Relaxed structures: amorphous Co40Fe34P18C8

A learned potential made each cell by melting and quenching, and DFT then relaxed it at 0 K.

A cell of the glass, with its volume free (8 C, 40 Co, 34 Fe and 18 P atoms), relaxed in r2SCAN:
100
Lattice="10.3326 0 0 0 10.3326 0 0 0 10.3326" pbc="T T T"
P 7.425 4.891 0.147
Co 3.958 5.538 0.299
P 9.408 1.767 0.434
Co 9.575 5.933 0.435
Co 7.322 6.988 0.416
Co 0.253 3.69 0.472
Co 2.858 3.217 0.679
Co 5.465 3.622 0.709
Fe 1.678 5.565 0.747
Co 7.397 9.432 0.749
Co 6.746 1.553 0.76
P 5.226 10.114 0.809
Fe 10.101 10.016 0.974
Fe 5.321 7.781 1.135
Fe 2.615 0.075 1.229
P 9.016 7.948 1.381
Fe 8.363 3.474 1.544
Fe 1.021 8.053 1.545
Co 0.897 1.692 1.833
C 0.104 5.063 1.859
C 4.888 6.003 1.874
Fe 4.369 1.608 2.231
Co 6.59 5.235 2.247
Fe 3.159 7.066 2.191
Fe 8.461 1.123 2.562
Fe 4.116 4.391 2.714
C 2.504 8.877 2.661
Co 6.16 10.257 2.737
Fe 7.159 7.973 2.836
P 2.411 2.861 2.891
Fe 9.089 6.127 2.928
Fe 6.333 2.73 3.041
Co 0.187 3.628 3.07
Fe 1.305 5.897 3.222
Co 1.118 10.068 3.206
Co 9.42 8.958 3.294
Co 5.158 6.649 3.649
Co 3.654 10.026 3.668
Fe 8.297 3.979 3.988
P 7.106 5.978 4.254
Fe 2.025 8.094 4.347
P 5.454 8.824 4.266
Fe 10.093 1.294 4.381
P 3.255 6.095 4.511
Co 3.731 2.145 4.558
P 10.312 7.209 4.584
Co 2.263 4.175 4.689
P 7.769 1.948 4.839
Fe 7.909 9.987 4.761
Fe 5.709 0.94 4.863
C 0.307 3.279 4.912
Fe 5.565 4.221 4.994
P 1.984 0.366 5.211
Co 10.286 5.076 5.181
Co 8.222 7.666 5.155
Fe 0.052 9.288 5.503
Co 4.114 7.725 5.696
Co 1.371 2.318 6.048
Co 8.078 5.399 6.123
Co 3.893 0.009 6.227
Co 9.184 3.065 6.216
Co 6.234 9.123 6.274
P 3.234 3.306 6.475
Co 1.928 5.951 6.611
Co 5.179 2.344 6.715
Fe 6.066 6.604 6.736
Co 4.207 5.17 6.848
Fe 9.959 6.985 6.872
Fe 2.147 8.298 6.923
C 7.926 7.287 7.048
Fe 7.552 1.214 7.085
Co 8.445 9.096 7.195
Co 1.487 0.275 7.424
Co 6.526 4.117 7.487
C 8.405 4.251 7.527
P 4.544 8.699 7.593
Co 10.209 4.668 7.771
P 0.171 8.984 7.845
P 0.22 2.253 7.865
Co 3.192 1.723 7.986
Fe 5.534 0.363 8.174
Co 3.699 6.86 8.426
Fe 8.159 6.014 8.536
Fe 1.999 3.996 8.742
Fe 6.534 8.096 8.756
Co 9.64 0.514 8.866
Fe 8.453 2.966 8.929
Co 4.339 3.789 8.872
Fe 0.99 6.785 8.872
P 6.134 2.442 8.958
P 7.631 10.092 9.008
Co 5.756 5.759 9.099
C 2.719 0.268 9.161
C 0.41 5.064 9.509
Fe 9.203 8.241 9.497
Co 3.931 9.227 9.631
Co 1.432 9.283 9.623
Fe 1.412 1.604 9.795
Fe 4.211 1.5 10.05
P 2.759 7.529 10.316

A cell of the glass, with its volume free (8 C, 40 Co, 34 Fe and 18 P atoms), relaxed in r2SCAN:
100
Lattice="10.3017 0 0 0 10.3017 0 0 0 10.3017" pbc="T T T"
Co 2.863 4.254 0.019
Co 1.288 1.964 0.212
Fe 1.178 7.398 0.199
Fe 6.516 1.43 0.306
P 7.821 5.35 0.504
Co 5.504 5.825 0.514
Co 4.015 2.189 0.651
P 3.646 7.174 0.663
C 9.7 8.091 0.743
Fe 5.81 8.651 0.908
Co 0.611 9.736 0.945
P 4.377 0.132 0.962
Co 9.102 1.386 0.983
Co 8.242 9.519 0.982
P 5.762 3.475 1.075
Co 7.993 3.353 1.567
Co 9.76 5.386 1.579
Co 8.141 7.274 1.569
P 2.384 2.977 1.894
C 6.219 7.074 1.935
Fe 1.974 5.906 1.954
Fe 2.461 0.602 2.109
Co 2.567 8.481 2.079
Fe 0.096 3.086 2.26
Fe 4.187 4.372 2.308
Fe 6.938 0.534 2.521
Co 0.212 7.609 2.49
P 0.052 0.675 2.663
Fe 6.642 5.411 2.743
Co 4.468 6.947 2.7
C 0.297 4.877 3.142
Fe 4.634 9.806 3.099
Co 6.272 2.858 3.279
Fe 3.875 2.128 3.418
C 3.294 5.634 3.444
Fe 6.56 8.278 3.408
Fe 8.78 9.431 3.423
Co 8.766 1.809 3.625
Co 2.002 4.211 3.697
Fe 8.762 4.21 3.734
C 5.529 1.163 3.841
Fe 8.508 6.654 3.815
C 3.017 9.096 3.843
Co 1.156 9.473 3.777
Co 1.262 1.77 4.113
Fe 2.412 7.186 4.171
Co 0.391 5.834 4.704
P 6.642 4.357 4.771
P 10.201 7.999 4.76
Fe 4.295 4.935 4.986
Co 6.248 10.096 4.982
Co 3.076 0.267 5.072
Fe 6.319 6.654 5.238
Fe 4.37 8.265 5.183
P 8.271 0.613 5.437
Fe 2.916 2.775 5.54
Co 8.111 8.429 5.539
Co 5.221 2.147 5.55
Fe 10.245 3.242 5.669
Co 7.811 2.82 5.782
Co 8.449 5.357 5.831
P 1.831 4.723 5.909
P 1.089 1.066 6.223
Fe 1.5 9.073 6.165
Co 2.264 6.761 6.582
P 4.88 0.154 6.653
Fe 6.094 4.326 6.907
Co 4.621 6.553 6.932
Fe 10.064 7.385 6.946
Co 6.866 0.967 7.147
Co 9.511 0.128 7.222
Fe 6.105 8.579 7.165
Co 3.159 1.279 7.327
C 9.247 5.763 7.537
Co 3.503 8.908 7.498
C 7.148 2.836 7.616
Fe 3.311 4.168 7.573
Fe 7.246 6.393 7.639
P 8.316 8.563 7.71
Co 8.783 3.976 7.783
Fe 0.768 4.968 7.889
Co 0.583 2.373 8.047
P 1.509 8.102 8.323
Fe 5.22 2.41 8.378
Co 1.622 0.017 8.64
P 5.061 5.253 8.705
Co 8.271 1.952 8.928
Fe 2.888 6.315 9.038
Fe 5.019 10.291 9.028
P 2.886 2.427 9.077
Co 5.048 7.673 9.073
Co 9.85 8.754 9.231
Fe 7.443 10.076 9.162
P 9.987 0.686 9.421
Fe 6.836 3.966 9.405
Fe 9.309 6.239 9.421
Co 7.398 7.71 9.596
Co 9.652 3.609 10.004
Co 3.091 9.071 10.044
P 0.93 5.156 10.245

A cell of the glass, with its volume free (8 C, 40 Co, 34 Fe and 18 P atoms), relaxed in r2SCAN:
100
Lattice="10.3197 0 0 0 10.3197 0 0 0 10.3197" pbc="T T T"
Fe 7.296 0.61 0.22
Co 0.703 6.239 0.175
Fe 5.737 8.869 0.337
Co 7.479 4.499 0.398
Co 9.679 0.543 0.541
Fe 4.615 1.026 0.662
Fe 1.952 3.935 0.708
Fe 1.98 1.443 0.825
Fe 4.407 4.398 0.98
C 8.005 2.744 1.162
Co 4.85 6.738 1.203
Fe 9.928 2.707 1.348
P 2.071 9.609 1.412
Co 10.284 8.734 1.457
Co 6.143 2.715 1.723
Co 2.552 6.052 1.748
Fe 8.849 6.431 1.739
P 6.696 5.756 2.008
P 8.423 9.724 2.146
Co 6.143 10.276 2.116
P 0.643 6.901 2.308
Co 6.999 7.993 2.319
Co 4.028 8.778 2.377
Co 3.771 2.642 2.471
Co 8.258 4.056 2.615
Fe 0.49 4.729 2.633
P 1.499 2.664 2.657
Co 0.443 0.607 2.788
Co 8.085 1.507 2.77
Fe 2.95 0.549 3.271
Co 5.258 4.842 3.323
P 3.847 6.735 3.283
Fe 1.531 8.669 3.405
Co 9.158 8.134 3.62
Co 5.59 1.553 3.673
Co 2.762 4.449 3.659
Co 9.857 2.744 4.068
P 5.031 9.75 4.087
Co 7.415 5.93 4.164
P 9.412 5.013 4.282
Co 7.217 9.83 4.292
Fe 7.125 3.252 4.568
Fe 1.583 6.298 4.559
Fe 1.91 2.368 4.801
Fe 4.48 3.162 4.849
Fe 3.322 8.418 5.038
P 8.527 1.172 5.097
C 5.937 4.978 5.146
P 7.469 7.863 5.224
Co 4.198 5.987 5.258
P 0.514 8.325 5.282
Co 3.806 0.632 5.526
Co 1.551 10.262 5.494
Co 9.419 6.745 5.676
Fe 0.693 4.366 5.924
Fe 6.231 1.103 5.959
Co 8.896 9.362 6.042
Co 8.362 4.622 6.201
Fe 5.539 9.012 6.245
Co 10.264 1.741 6.423
Fe 3.048 4.33 6.412
Fe 6.225 6.445 6.396
C 4.366 7.419 6.501
Co 5.893 3.828 6.712
P 4.426 2.131 6.984
Co 2.232 2.183 7.071
Co 7.944 2.298 7.055
Fe 2.605 6.604 7.196
Co 0.374 8.479 7.444
Fe 3.009 9.064 7.535
P 1.158 0.293 7.668
P 9.734 3.492 7.729
Fe 0.035 5.877 7.841
Fe 8.239 7.169 7.819
C 8.874 8.907 7.896
C 3.515 5.07 8.207
C 6.468 6.48 8.236
Fe 7.036 9.537 8.234
Co 4.993 7.686 8.315
Co 9.291 0.283 8.427
Fe 7.63 4.741 8.359
C 7.615 1.051 8.49
Co 5.851 1.55 8.546
Fe 1.689 4.269 8.562
Co 3.941 3.296 8.737
P 4.865 9.863 8.802
Fe 3.067 0.892 8.97
Fe 5.247 5.313 9.119
P 1.529 7.594 9.053
Fe 0.588 2.015 9.207
Co 8.311 2.477 9.539
C 2.432 2.638 9.632
Co 3.093 6.117 9.717
Co 1.185 9.688 9.691
P 5.878 3.26 9.833
Co 9.933 4.202 9.813
P 8.979 6.18 9.778
Fe 6.857 6.906 10.104
Fe 8.567 8.657 10.088
Fe 3.423 8.476 10.171

A cell of the glass, with its volume free (8 C, 40 Co, 34 Fe and 18 P atoms), relaxed in r2SCAN:
100
Lattice="10.2667 0 0 0 10.2667 0 0 0 10.2667" pbc="T T T"
Fe 3.612 7.439 0.041
P 9.082 1.785 0.125
Co 8.081 8.238 0.07
Fe 0.114 4.134 0.209
Co 6.951 2.111 0.582
Co 2.477 4.009 0.633
Fe 1.969 9.731 0.579
Co 5.129 3.801 0.678
P 10.103 8.507 0.866
Co 1.281 6.664 1.035
P 6.412 10.1 0.989
Fe 4.252 9.471 1.328
Co 8.464 0.177 1.436
Fe 3.153 1.753 1.453
P 7.217 4.091 1.576
Fe 6.178 7.683 1.602
Fe 3.673 5.7 1.814
Co 8.044 6.149 1.769
P 1.07 2.893 2.047
Fe 0.551 0.683 2.065
P 10.196 5.456 2.175
P 2.732 7.886 2.176
Fe 8.969 2.589 2.285
Co 5.332 1.366 2.35
Co 8.566 8.438 2.56
Co 5.807 5.357 2.741
P 4.573 3.464 2.776
Fe 0.723 8.524 2.822
Fe 2.848 10.182 3.132
Co 2.582 3.865 3.245
Co 6.316 9.514 3.183
Co 4.511 7.697 3.355
Co 1.679 6.25 3.597
Co 0.193 3.986 3.836
Co 8.058 4.545 3.755
Fe 9.395 6.596 3.916
C 0.972 10.159 3.877
Fe 7.984 0.745 4.001
Fe 6.979 7.068 4.008
C 5.785 0.79 4.132
Fe 6.509 2.792 4.128
C 8.826 2.818 4.235
C 7.876 8.894 4.183
Co 0.015 1.501 4.396
C 5.178 6.228 4.388
Fe 4.013 1.824 4.466
Fe 2.084 8.44 4.731
Co 4.575 4.478 4.833
Co 9.649 9.287 4.76
P 1.779 2.74 4.886
Fe 4.492 9.651 4.98
C 7.853 5.823 5.304
Co 2.003 0.526 5.51
Co 3.711 6.797 5.474
P 0.637 6.89 5.6
Fe 1.932 4.948 5.72
Co 6.852 9.017 5.714
Co 9.426 4.966 5.832
Fe 6.36 1.19 5.967
Co 8.584 2.326 6.038
Fe 7.071 4.131 6.133
Fe 6.094 6.423 6.166
Co 8.721 7.369 6.16
P 0.005 0.839 6.486
P 5.102 3.023 6.485
Co 2.936 2.789 6.669
P 2.867 9.16 6.801
Co 0.661 8.842 6.903
Fe 4.218 0.828 7.112
Fe 8.476 10.011 7.145
Co 3.928 4.926 7.154
Co 4.87 8.413 7.164
Co 0.335 6.142 7.688
P 9.551 4.09 7.818
Co 2.799 7.079 7.783
P 6.145 10.072 7.771
Co 7.971 5.664 7.873
Fe 1.772 0.803 8.093
Fe 7.084 2.208 8.139
Fe 7.141 7.885 8.056
Fe 9.675 1.975 8.339
Co 1.528 3.831 8.331
P 9.328 8.075 8.259
Fe 5.913 4.35 8.45
P 5.115 6.653 8.379
Co 3.447 9.459 8.94
Fe 3.643 2.736 9.051
Fe 1.239 8.131 9.206
Co 7.588 0.203 9.346
P 1.713 5.795 9.381
Co 3.811 5.252 9.469
Co 9.99 10.019 9.496
C 5.676 2.664 9.551
Co 8.179 3.972 9.719
Co 5.641 8.652 9.687
C 3.081 0.849 9.823
Co 5.042 0.897 9.789
Fe 9.304 6.268 9.922
Fe 1.284 1.886 10.08
Fe 6.375 5.986 10.2
